Relaxed structures from a DFT study of gaseous WCl5(OH2); name: aquapentachlorotungsten

They can include metastable forms and fragments. An ion may have rearranged or come apart. Learned potentials proposed many of the starting structures.

The neutral form of WCl5(OH2) (5 Cl, 2 H, 1 O and 1 W atoms, doublet), relaxed in ωB97X-D3(BJ):
9
pbc="F F F"
W 0.7 -0.106 -0.025
Cl -0.372 -2.05 -0.606
Cl 0.518 -0.739 2.196
Cl 2.796 -0.846 -0.238
Cl 1.089 2.022 0.614
Cl 0.533 0.583 -2.232
O -1.442 0.578 0.164
H -1.921 0.046 0.813
H -1.901 0.512 -0.684

The anion of WCl5(OH2) (5 Cl, 2 H, 1 O and 1 W atoms, charge -1, triplet), relaxed in ωB97X-D3(BJ):
9
pbc="F F F"
W 0.675 -0.04 -0.132
Cl -0.493 -1.971 -0.913
Cl 0.292 -0.726 2.159
Cl 2.781 -0.918 -0.215
Cl 1.066 2.138 0.576
Cl 0.673 0.758 -2.372
O -1.496 0.562 0.133
H -1.56 0.369 1.084
H -1.938 -0.172 -0.321

The neutral form of WCl4(OH2) (4 Cl, 2 H, 1 O and 1 W atoms, triplet), relaxed in ωB97X-D3(BJ):
8
pbc="F F F"
W 0.227 -0.359 -0.655
Cl 0.812 -1.771 -2.342
Cl -1.923 -1.062 -0.403
Cl 0.571 1.585 -1.739
Cl 1.795 -1.02 0.855
O -0.379 0.986 1.085
H -1.291 0.81 1.349
H 0.189 0.828 1.851

The cation of WCl4(OH2) (4 Cl, 2 H, 1 O and 1 W atoms, charge +1, doublet), relaxed in ωB97X-D3(BJ):
8
pbc="F F F"
W 0.046 -0.436 -0.652
Cl 0.117 -1.904 -2.291
Cl -1.96 -1.015 0.084
Cl 0.253 1.369 -1.871
Cl 1.774 -1.262 0.454
O -0.054 0.911 1.099
H -0.878 1.161 1.539
H 0.702 1.176 1.639

The anion of WCl4(OH2) (4 Cl, 2 H, 1 O and 1 W atoms, charge -1, quartet), relaxed in ωB97X-D3(BJ):
8
pbc="F F F"
W 0.306 -0.311 -0.652
Cl 1.459 -1.522 -2.278
Cl -1.952 -0.816 -0.139
Cl -0.169 1.504 -2.131
Cl 1.252 -1.541 1.227
O -0.074 1.104 1.084
H -1.043 1.094 1.11
H 0.221 0.488 1.779
